Relaxed structures from a DFT study of Ru on Cu's site at the top of the slip by 1/2[1-10] on (110) in Cu (Fm-3m)

They can include metastable forms and reference structures, such as a clean host or a free molecule. Learned potentials proposed many of the starting structures, and made any amorphous part.

A guest at one site (Cu135Ru), relaxed in r2SCAN with the slip held:
136
Lattice="5.0568 -7.1514 0 5.0568 7.1514 0 0 -1.7878 21.5596" pbc="T T T"
Cu 3.792 -5.363 0.714
Cu 6.321 -5.363 0.714
Cu 1.265 -1.789 0.711
Cu 3.793 -1.788 0.712
Cu 6.321 -1.788 0.712
Cu 8.849 -1.789 0.711
Cu 3.793 1.789 0.708
Cu 6.321 1.789 0.708
Cu 5.057 -7.152 1.971
Cu 2.528 -3.576 1.975
Cu 5.057 -3.576 1.974
Cu 7.585 -3.576 1.975
Cu 2.527 0 1.974
Cu 5.057 0 1.973
Cu 7.586 0 1.974
Cu 5.057 3.577 1.971
Cu 3.793 -5.364 3.238
Cu 6.32 -5.364 3.238
Cu 1.264 -1.787 3.236
Cu 3.793 -1.787 3.236
Cu 6.321 -1.787 3.236
Cu 8.85 -1.787 3.236
Cu 3.793 1.787 3.233
Cu 6.32 1.787 3.233
Cu 5.057 -7.151 4.496
Cu 2.528 -3.575 4.494
Cu 5.057 -3.575 4.495
Cu 7.586 -3.575 4.494
Cu 2.528 0 4.496
Cu 5.057 -0.001 4.495
Cu 7.585 0 4.496
Cu 5.057 3.576 4.492
Cu 3.793 -5.366 5.762
Cu 6.32 -5.366 5.762
Cu 1.264 -1.784 5.761
Cu 3.791 -1.789 5.762
Cu 6.322 -1.789 5.762
Cu 8.85 -1.784 5.761
Cu 3.792 1.788 5.759
Cu 6.321 1.788 5.759
Cu 5.057 -7.15 7.022
Cu 2.529 -3.577 7.007
Cu 5.057 -3.581 7.003
Cu 7.585 -3.577 7.007
Cu 2.533 0 7.006
Cu 5.057 0 7.01
Cu 7.581 0 7.006
Cu 5.057 3.582 6.998
Cu 3.783 -5.364 8.319
Cu 6.33 -5.364 8.319
Cu 1.273 -1.787 8.313
Cu 3.798 -1.798 8.312
Cu 6.315 -1.798 8.312
Cu 8.841 -1.787 8.313
Cu 3.798 1.798 8.309
Cu 6.315 1.798 8.309
Cu 2.527 -3.574 9.479
Cu 5.057 -3.58 9.462
Cu 7.587 -3.574 9.479
Cu 2.582 0 9.464
Cu 5.057 0 9.467
Cu 7.532 0 9.464
Cu 5.057 3.581 9.455
Ru 5.057 -7.155 9.61
Cu 2.49 -1.782 10.967
Cu 5.057 -1.788 10.962
Cu 7.624 -1.782 10.967
Cu 2.49 1.783 10.965
Cu 5.057 1.792 10.958
Cu 7.623 1.783 10.965
Cu 5.057 -5.254 11.06
Cu 5.057 5.248 11.061
Cu 1.239 -0.001 12.13
Cu 3.783 0.001 12.115
Cu 6.33 0.001 12.115
Cu 8.874 -0.001 12.13
Cu 3.776 -3.527 12.166
Cu 6.338 -3.527 12.166
Cu 3.772 3.527 12.165
Cu 6.341 3.527 12.165
Cu 2.517 -1.774 13.448
Cu 5.057 -1.766 13.445
Cu 7.596 -1.774 13.448
Cu 2.516 1.773 13.447
Cu 5.057 1.768 13.442
Cu 7.598 1.773 13.447
Cu 5.057 -5.347 13.47
Cu 5.057 5.347 13.47
Cu 3.792 -3.567 14.7
Cu 6.322 -3.567 14.7
Cu 1.258 0 14.699
Cu 3.788 0.001 14.69
Cu 6.325 0.001 14.69
Cu 8.856 0 14.699
Cu 3.791 3.566 14.699
Cu 6.323 3.566 14.699
Cu 5.057 -5.361 15.971
Cu 2.526 -1.787 15.962
Cu 5.057 -1.782 15.962
Cu 7.588 -1.787 15.962
Cu 2.525 1.787 15.962
Cu 5.057 1.783 15.959
Cu 7.589 1.787 15.962
Cu 5.057 5.361 15.969
Cu 3.793 -3.572 17.223
Cu 6.321 -3.572 17.223
Cu 1.265 0 17.227
Cu 3.79 0 17.219
Cu 6.323 0 17.219
Cu 8.848 0 17.227
Cu 3.792 3.573 17.222
Cu 6.321 3.573 17.222
Cu 5.057 -5.363 18.485
Cu 2.527 -1.789 18.486
Cu 5.057 -1.787 18.486
Cu 7.587 -1.789 18.486
Cu 2.528 1.789 18.486
Cu 5.057 1.787 18.482
Cu 7.586 1.789 18.486
Cu 5.057 5.363 18.483
Cu 3.793 -3.576 19.748
Cu 6.32 -3.576 19.748
Cu 3.792 0 19.743
Cu 6.322 0 19.743
Cu 3.793 3.576 19.747
Cu 6.32 3.576 19.747
Cu 1.263 0 19.75
Cu 8.85 0 19.75
Cu 5.057 -5.363 21.01
Cu 2.529 -1.788 21.01
Cu 5.057 -1.787 21.01
Cu 7.585 -1.788 21.01
Cu 2.528 1.788 21.009
Cu 5.057 1.788 21.007
Cu 7.585 1.788 21.009
Cu 5.057 5.364 21.009

A guest at one site (Cu135Ru), relaxed in r2SCAN with the slip held:
136
Lattice="5.0568 -7.1514 0 5.0568 7.1514 0 0 -1.7878 21.5596" pbc="T T T"
Cu 3.794 -5.363 0.714
Cu 6.321 -5.364 0.707
Cu 1.264 -1.788 0.71
Cu 3.792 -1.788 0.711
Cu 6.321 -1.787 0.711
Cu 8.85 -1.788 0.711
Cu 3.791 1.788 0.714
Cu 6.321 1.788 0.712
Cu 5.057 -7.151 1.973
Cu 2.528 -3.578 1.974
Cu 5.057 -3.575 1.974
Cu 7.585 -3.575 1.974
Cu 2.528 0 1.973
Cu 5.057 0.002 1.975
Cu 7.585 0.002 1.975
Cu 5.058 3.573 1.974
Cu 3.795 -5.364 3.243
Cu 6.321 -5.364 3.232
Cu 1.264 -1.789 3.236
Cu 3.792 -1.787 3.233
Cu 6.321 -1.787 3.239
Cu 8.85 -1.787 3.233
Cu 3.79 1.788 3.243
Cu 6.321 1.787 3.24
Cu 5.058 -7.149 4.497
Cu 2.53 -3.578 4.496
Cu 5.058 -3.577 4.497
Cu 7.584 -3.577 4.497
Cu 2.527 0.002 4.497
Cu 5.055 0.002 4.499
Cu 7.587 0.002 4.499
Cu 5.055 3.574 4.496
Cu 3.79 -5.364 5.775
Cu 6.321 -5.363 5.763
Cu 1.264 -1.792 5.76
Cu 3.793 -1.788 5.754
Cu 6.321 -1.783 5.763
Cu 8.849 -1.788 5.754
Cu 3.795 1.788 5.775
Cu 6.321 1.787 5.768
Cu 5.048 -7.159 7.011
Cu 2.527 -3.577 7.011
Cu 5.048 -3.567 7.012
Cu 7.594 -3.567 7.012
Cu 2.537 -0.008 7.011
Cu 5.058 0.001 7.014
Cu 7.583 0.001 7.014
Cu 5.058 3.574 7.011
Cu 1.264 -1.781 8.307
Cu 3.793 -1.788 8.299
Cu 6.321 -1.795 8.312
Cu 8.849 -1.788 8.299
Cu 6.321 1.788 8.323
Cu 3.775 -5.363 8.356
Ru 6.321 -5.365 8.36
Cu 3.811 1.788 8.356
Cu 5.024 -7.203 9.509
Cu 2.513 -3.56 9.475
Cu 5.025 -3.526 9.51
Cu 7.617 -3.526 9.51
Cu 2.561 -0.051 9.509
Cu 5.072 -0.014 9.479
Cu 7.57 -0.014 9.479
Cu 5.072 3.591 9.475
Cu 5.072 -5.365 10.948
Cu 2.513 1.786 10.948
Cu 2.537 -1.817 11.011
Cu 5.05 -1.759 11.012
Cu 7.592 -1.759 11.012
Cu 5.048 1.79 10.963
Cu 7.594 1.79 10.963
Cu 5.048 5.334 11.011
Cu 3.803 -3.589 12.144
Cu 6.321 -3.572 12.119
Cu 1.264 -0.005 12.122
Cu 3.784 0.013 12.145
Cu 6.321 0.019 12.147
Cu 8.858 0.013 12.145
Cu 3.782 3.562 12.144
Cu 6.321 3.559 12.145
Cu 5.064 -5.364 13.435
Cu 2.521 1.788 13.435
Cu 5.053 1.789 13.443
Cu 7.589 1.789 13.443
Cu 2.527 -1.788 13.454
Cu 5.06 -1.788 13.455
Cu 7.582 -1.788 13.455
Cu 5.058 5.363 13.454
Cu 3.794 -3.578 14.693
Cu 6.321 -3.579 14.689
Cu 1.264 0.003 14.688
Cu 3.792 0.002 14.692
Cu 6.321 0.004 14.696
Cu 8.85 0.002 14.692
Cu 3.791 3.574 14.693
Cu 6.321 3.572 14.694
Cu 5.055 -5.364 15.957
Cu 2.529 -1.788 15.96
Cu 5.058 -1.787 15.961
Cu 7.584 -1.787 15.961
Cu 2.53 1.788 15.957
Cu 5.056 1.787 15.959
Cu 7.586 1.787 15.959
Cu 5.057 5.363 15.96
Cu 3.793 -3.575 17.22
Cu 6.321 -3.578 17.214
Cu 1.264 0.002 17.214
Cu 3.792 -0.001 17.22
Cu 6.321 -0.001 17.223
Cu 8.85 -0.001 17.22
Cu 3.792 3.577 17.22
Cu 6.321 3.576 17.218
Cu 5.058 -5.363 18.483
Cu 2.528 -1.787 18.482
Cu 5.058 -1.79 18.483
Cu 7.584 -1.79 18.483
Cu 2.527 1.788 18.483
Cu 5.057 1.788 18.481
Cu 7.585 1.788 18.481
Cu 5.057 5.365 18.482
Cu 3.792 -3.576 19.746
Cu 6.321 -3.576 19.745
Cu 1.264 0.001 19.742
Cu 3.792 0 19.746
Cu 6.321 -0.001 19.749
Cu 8.849 0 19.746
Cu 3.793 3.576 19.746
Cu 6.321 3.576 19.744
Cu 5.057 -5.363 21.009
Cu 2.528 -1.788 21.008
Cu 5.056 -1.788 21.009
Cu 7.586 -1.788 21.009
Cu 2.529 1.788 21.009
Cu 5.057 1.788 21.007
Cu 7.585 1.788 21.007
Cu 5.057 5.363 21.008

A guest at one site (Cu135Ru), relaxed in r2SCAN with the slip held:
136
Lattice="5.0568 -7.1514 0 5.0568 7.1514 0 0 -1.7878 21.5596" pbc="T T T"
Cu 3.793 -5.362 0.708
Cu 6.321 -5.362 0.708
Cu 1.264 -1.788 0.706
Cu 3.793 -1.785 0.712
Cu 6.321 -1.785 0.712
Cu 8.849 -1.788 0.706
Cu 3.794 1.785 0.709
Cu 6.32 1.785 0.709
Cu 5.057 -7.151 1.954
Cu 2.528 -3.575 1.969
Cu 5.057 -3.574 1.973
Cu 7.586 -3.575 1.969
Cu 2.528 0 1.975
Cu 5.057 -0.002 1.98
Cu 7.586 0 1.975
Cu 5.057 3.574 1.97
Cu 3.793 -5.363 3.229
Cu 6.32 -5.363 3.229
Cu 1.264 -1.787 3.23
Cu 3.791 -1.788 3.241
Cu 6.323 -1.788 3.241
Cu 8.85 -1.787 3.23
Cu 3.792 1.787 3.238
Cu 6.322 1.787 3.238
Cu 5.057 -7.149 4.467
Cu 2.528 -3.576 4.492
Cu 5.057 -3.573 4.497
Cu 7.586 -3.576 4.492
Cu 2.533 0 4.501
Cu 5.057 -0.001 4.507
Cu 7.581 0 4.501
Cu 5.057 3.573 4.494
Cu 3.779 -5.347 5.755
Cu 6.335 -5.347 5.755
Cu 1.278 -1.803 5.754
Cu 3.798 -1.796 5.773
Cu 6.316 -1.796 5.773
Cu 8.835 -1.803 5.754
Cu 3.798 1.795 5.77
Cu 6.316 1.795 5.77
Ru 5.057 -7.151 7.027
Cu 2.528 -3.576 7.025
Cu 5.057 -3.59 7.022
Cu 7.585 -3.576 7.025
Cu 2.554 0 7.019
Cu 5.057 0 7.019
Cu 7.56 0 7.019
Cu 5.057 3.59 7.018
Cu 1.276 -1.794 8.35
Cu 3.796 -1.795 8.331
Cu 6.317 -1.795 8.331
Cu 8.837 -1.794 8.35
Cu 3.796 1.796 8.329
Cu 6.317 1.796 8.329
Cu 3.782 -5.359 8.352
Cu 6.332 -5.359 8.352
Cu 5.057 -7.154 9.544
Cu 2.529 -3.575 9.501
Cu 5.057 -3.573 9.489
Cu 7.585 -3.575 9.501
Cu 2.549 0 9.489
Cu 5.057 0 9.48
Cu 7.565 0 9.489
Cu 5.057 3.574 9.485
Cu 5.057 -5.347 10.989
Cu 2.524 -1.785 10.984
Cu 5.057 -1.785 10.979
Cu 7.589 -1.785 10.984
Cu 2.523 1.786 10.983
Cu 5.057 1.787 10.977
Cu 7.59 1.786 10.983
Cu 5.057 5.345 10.991
Cu 3.793 -3.572 12.141
Cu 6.32 -3.572 12.141
Cu 1.255 0 12.138
Cu 3.79 0.001 12.131
Cu 6.324 0.001 12.131
Cu 8.859 0 12.138
Cu 3.791 3.572 12.14
Cu 6.322 3.572 12.14
Cu 2.527 -1.786 13.444
Cu 5.057 -1.784 13.445
Cu 7.586 -1.786 13.444
Cu 2.527 1.786 13.445
Cu 5.057 1.784 13.442
Cu 7.587 1.786 13.445
Cu 5.057 -5.363 13.452
Cu 5.057 5.363 13.451
Cu 3.793 -3.573 14.691
Cu 6.321 -3.573 14.691
Cu 1.266 0 14.693
Cu 3.792 -0.001 14.687
Cu 6.322 -0.001 14.687
Cu 8.848 0 14.693
Cu 3.792 3.574 14.69
Cu 6.321 3.574 14.69
Cu 5.057 -5.364 15.958
Cu 2.528 -1.789 15.959
Cu 5.057 -1.788 15.959
Cu 7.586 -1.789 15.959
Cu 2.528 1.789 15.959
Cu 5.057 1.787 15.954
Cu 7.585 1.789 15.959
Cu 5.057 5.364 15.955
Cu 3.793 -3.576 17.218
Cu 6.32 -3.576 17.218
Cu 1.263 0.001 17.219
Cu 3.792 0 17.213
Cu 6.322 0 17.213
Cu 8.85 0.001 17.219
Cu 3.794 3.576 17.216
Cu 6.32 3.576 17.216
Cu 5.057 -5.363 18.482
Cu 2.529 -1.788 18.481
Cu 5.057 -1.788 18.483
Cu 7.585 -1.788 18.481
Cu 2.529 1.788 18.481
Cu 5.057 1.787 18.478
Cu 7.584 1.788 18.481
Cu 5.057 5.364 18.477
Cu 3.791 -3.576 19.745
Cu 6.322 -3.576 19.745
Cu 1.264 0.001 19.744
Cu 3.792 0 19.742
Cu 6.322 0 19.742
Cu 8.849 0.001 19.744
Cu 3.793 3.575 19.742
Cu 6.32 3.575 19.742
Cu 5.057 -5.362 21.007
Cu 2.526 -1.787 21.007
Cu 5.057 -1.788 21.008
Cu 7.587 -1.787 21.007
Cu 2.529 1.788 21.007
Cu 5.057 1.786 21.004
Cu 7.585 1.788 21.007
Cu 5.057 5.364 20.998

A guest at one site (Cu135Ru), relaxed in r2SCAN with the slip held:
136
Lattice="5.0568 -7.1514 0 5.0568 7.1514 0 0 -1.7878 21.5596" pbc="T T T"
Cu 3.766 -5.363 0.714
Ru 6.321 -5.364 0.715
Cu 1.264 -1.782 0.713
Cu 3.793 -1.788 0.715
Cu 6.321 -1.793 0.716
Cu 8.849 -1.788 0.715
Cu 3.819 1.788 0.714
Cu 6.321 1.788 0.714
Cu 5.044 -7.169 1.996
Cu 2.524 -3.57 1.981
Cu 5.044 -3.559 1.995
Cu 7.598 -3.559 1.995
Cu 2.542 -0.017 1.996
Cu 5.061 -0.005 1.983
Cu 7.581 -0.005 1.983
Cu 5.061 3.581 1.981
Cu 3.789 -5.363 3.248
Cu 3.796 1.788 3.248
Cu 6.321 1.788 3.243
Cu 6.321 -5.365 3.276
Cu 1.264 -1.792 3.252
Cu 3.793 -1.787 3.257
Cu 6.321 -1.785 3.254
Cu 8.849 -1.787 3.257
Cu 5.057 -7.152 4.518
Cu 2.53 -3.576 4.509
Cu 5.057 -3.576 4.517
Cu 7.585 -3.576 4.517
Cu 2.528 -0.001 4.518
Cu 5.056 0 4.511
Cu 7.586 0 4.511
Cu 5.055 3.576 4.509
Cu 3.793 -5.364 5.777
Cu 6.321 -5.364 5.793
Cu 1.264 -1.79 5.78
Cu 3.793 -1.788 5.783
Cu 6.321 -1.786 5.781
Cu 8.849 -1.788 5.783
Cu 3.792 1.788 5.777
Cu 6.321 1.789 5.774
Cu 5.057 -7.152 7.026
Cu 2.528 -3.578 7.024
Cu 5.057 -3.575 7.026
Cu 7.585 -3.575 7.026
Cu 2.529 -0.001 7.026
Cu 5.058 0.002 7.025
Cu 7.584 0.002 7.025
Cu 5.057 3.574 7.024
Cu 3.793 -5.364 8.331
Cu 6.321 -5.364 8.34
Cu 1.264 -1.788 8.335
Cu 3.793 -1.787 8.332
Cu 6.321 -1.788 8.335
Cu 8.849 -1.787 8.332
Cu 3.792 1.787 8.331
Cu 6.321 1.788 8.332
Cu 5.055 -7.151 9.488
Cu 2.529 -3.575 9.486
Cu 5.056 -3.576 9.488
Cu 7.586 -3.576 9.488
Cu 2.53 0 9.488
Cu 5.056 -0.001 9.488
Cu 7.586 -0.001 9.488
Cu 5.056 3.577 9.486
Cu 5.059 -5.364 10.977
Cu 2.527 -1.787 10.975
Cu 5.058 -1.789 10.975
Cu 7.584 -1.789 10.975
Cu 2.526 1.788 10.977
Cu 5.056 1.788 10.972
Cu 7.586 1.788 10.972
Cu 5.058 5.364 10.975
Cu 3.792 -3.575 12.129
Cu 6.321 -3.576 12.132
Cu 1.264 0 12.129
Cu 3.793 0 12.13
Cu 6.321 0 12.132
Cu 8.849 0 12.13
Cu 3.793 3.576 12.129
Cu 6.321 3.575 12.128
Cu 5.057 -5.363 13.439
Cu 2.528 -1.789 13.438
Cu 5.056 -1.788 13.439
Cu 7.586 -1.788 13.439
Cu 2.528 1.788 13.439
Cu 5.056 1.788 13.436
Cu 7.586 1.788 13.436
Cu 5.057 5.363 13.438
Cu 3.792 -3.576 14.683
Cu 6.321 -3.575 14.682
Cu 1.264 0 14.678
Cu 3.791 0 14.684
Cu 6.321 0 14.684
Cu 8.851 0 14.684
Cu 3.793 3.575 14.683
Cu 6.321 3.575 14.681
Cu 5.057 -5.363 15.949
Cu 2.529 -1.788 15.949
Cu 2.528 1.789 15.949
Cu 5.058 1.786 15.95
Cu 7.584 1.786 15.95
Cu 5.057 5.363 15.949
Cu 5.057 -1.786 15.951
Cu 7.585 -1.786 15.951
Cu 3.792 -3.575 17.207
Cu 6.321 -3.574 17.21
Cu 1.264 0 17.198
Cu 3.792 0 17.212
Cu 6.321 -0.001 17.216
Cu 8.85 0 17.212
Cu 3.793 3.576 17.207
Cu 6.321 3.574 17.209
Cu 5.057 -5.363 18.469
Cu 2.528 -1.788 18.47
Cu 5.055 -1.788 18.477
Cu 7.587 -1.788 18.477
Cu 2.528 1.788 18.469
Cu 5.056 1.787 18.475
Cu 7.586 1.787 18.475
Cu 5.057 5.363 18.47
Cu 3.793 -3.576 19.732
Cu 6.321 -3.572 19.737
Cu 1.264 0.001 19.714
Cu 3.796 0 19.742
Cu 6.321 -0.001 19.747
Cu 8.846 0 19.742
Cu 3.792 3.575 19.732
Cu 6.321 3.572 19.736
Cu 5.044 -5.346 20.994
Cu 2.541 -1.804 20.994
Cu 5.061 -1.793 21.008
Cu 7.581 -1.793 21.008
Cu 2.541 1.805 20.994
Cu 5.061 1.793 21.006
Cu 7.581 1.793 21.006
Cu 5.044 5.347 20.994

A guest at one site (Cu135Ru), relaxed in r2SCAN with the slip held:
136
Lattice="5.0568 -7.1514 0 5.0568 7.1514 0 0 -1.7878 21.5596" pbc="T T T"
Cu 3.78 -5.381 0.731
Cu 6.334 -5.381 0.731
Cu 1.26 -1.782 0.716
Cu 3.78 -1.771 0.731
Cu 6.334 -1.771 0.731
Cu 8.854 -1.782 0.716
Cu 3.797 1.783 0.719
Cu 6.317 1.783 0.719
Cu 5.057 -7.155 1.987
Cu 2.525 -3.575 1.983
Cu 5.057 -3.577 2.012
Cu 7.588 -3.575 1.983
Cu 2.529 0 1.993
Cu 5.057 0.003 1.989
Cu 7.585 0 1.993
Cu 5.057 3.576 1.978
Cu 1.266 -1.788 3.248
Cu 8.848 -1.788 3.248
Cu 3.793 -5.363 3.257
Cu 6.32 -5.363 3.257
Cu 3.793 -1.788 3.256
Cu 6.32 -1.788 3.256
Cu 3.792 1.788 3.251
Cu 6.322 1.788 3.251
Cu 5.057 -7.153 4.511
Cu 2.529 -3.576 4.509
Cu 5.057 -3.576 4.524
Cu 7.584 -3.576 4.509
Cu 2.529 -0.001 4.514
Cu 5.057 0.001 4.513
Cu 7.585 -0.001 4.514
Cu 5.057 3.577 4.506
Cu 3.793 -5.364 5.78
Cu 6.321 -5.364 5.78
Cu 1.264 -1.79 5.778
Cu 3.793 -1.787 5.78
Cu 6.321 -1.787 5.78
Cu 8.85 -1.79 5.778
Cu 3.794 1.79 5.779
Cu 6.32 1.79 5.779
Cu 5.057 -7.152 7.024
Cu 2.53 -3.576 7.023
Cu 5.057 -3.575 7.03
Cu 7.584 -3.576 7.023
Cu 2.529 0 7.023
Cu 5.057 0 7.025
Cu 7.585 0 7.023
Cu 5.057 3.575 7.022
Cu 3.793 -5.364 8.332
Cu 6.321 -5.364 8.332
Cu 1.265 -1.788 8.331
Cu 3.793 -1.787 8.333
Cu 6.32 -1.787 8.333
Cu 8.849 -1.788 8.331
Cu 3.792 1.787 8.333
Cu 6.322 1.787 8.333
Cu 5.057 -7.152 9.485
Cu 2.528 -3.575 9.487
Cu 5.057 -3.575 9.489
Cu 7.586 -3.575 9.487
Cu 2.529 0 9.486
Cu 5.057 0.001 9.488
Cu 7.585 0 9.486
Cu 5.057 3.575 9.484
Cu 5.057 -5.364 10.971
Cu 2.528 -1.788 10.974
Cu 5.057 -1.787 10.975
Cu 7.586 -1.788 10.974
Cu 2.529 1.788 10.973
Cu 5.057 1.789 10.976
Cu 7.584 1.788 10.973
Cu 5.057 5.363 10.972
Cu 3.793 -3.576 12.128
Cu 6.321 -3.576 12.128
Cu 1.264 -0.001 12.127
Cu 3.792 0 12.129
Cu 6.322 0 12.129
Cu 8.85 -0.001 12.127
Cu 3.792 3.576 12.127
Cu 6.322 3.576 12.127
Cu 5.057 -5.364 13.43
Cu 2.528 -1.788 13.437
Cu 5.057 -1.787 13.436
Cu 7.586 -1.788 13.437
Cu 2.527 1.788 13.437
Cu 5.057 1.788 13.438
Cu 7.587 1.788 13.437
Cu 5.057 5.363 13.435
Cu 3.793 -3.575 14.68
Cu 6.321 -3.575 14.68
Cu 1.264 0 14.68
Cu 3.793 0.002 14.682
Cu 6.321 0.002 14.682
Cu 8.849 0 14.68
Cu 3.794 3.574 14.681
Cu 6.32 3.574 14.681
Cu 5.057 -5.364 15.936
Cu 2.528 -1.787 15.946
Cu 5.057 -1.786 15.949
Cu 7.586 -1.787 15.946
Cu 5.057 5.362 15.947
Cu 2.527 1.788 15.951
Cu 5.057 1.786 15.954
Cu 7.586 1.788 15.951
Cu 3.793 -3.576 17.204
Cu 6.32 -3.576 17.204
Cu 1.264 0 17.204
Cu 3.791 0 17.212
Cu 6.322 0 17.212
Cu 8.85 0 17.204
Cu 3.792 3.575 17.21
Cu 6.322 3.575 17.21
Cu 5.057 -5.362 18.449
Cu 2.528 -1.788 18.468
Cu 5.057 -1.784 18.473
Cu 7.585 -1.788 18.468
Cu 2.531 1.787 18.477
Cu 5.057 1.788 18.482
Cu 7.582 1.787 18.477
Cu 5.057 5.36 18.471
Cu 3.78 -3.558 19.729
Cu 6.334 -3.558 19.729
Cu 1.277 -0.017 19.729
Cu 3.797 -0.005 19.744
Cu 6.316 -0.005 19.744
Cu 8.837 -0.017 19.729
Cu 3.797 3.58 19.741
Cu 6.317 3.58 19.741
Ru 5.057 -5.364 21.01
Cu 2.528 -1.788 21.01
Cu 5.057 -1.793 21.011
Cu 7.585 -1.788 21.01
Cu 2.554 1.788 21.01
Cu 5.057 1.788 21.01
Cu 7.56 1.788 21.01
Cu 5.057 5.369 21.008
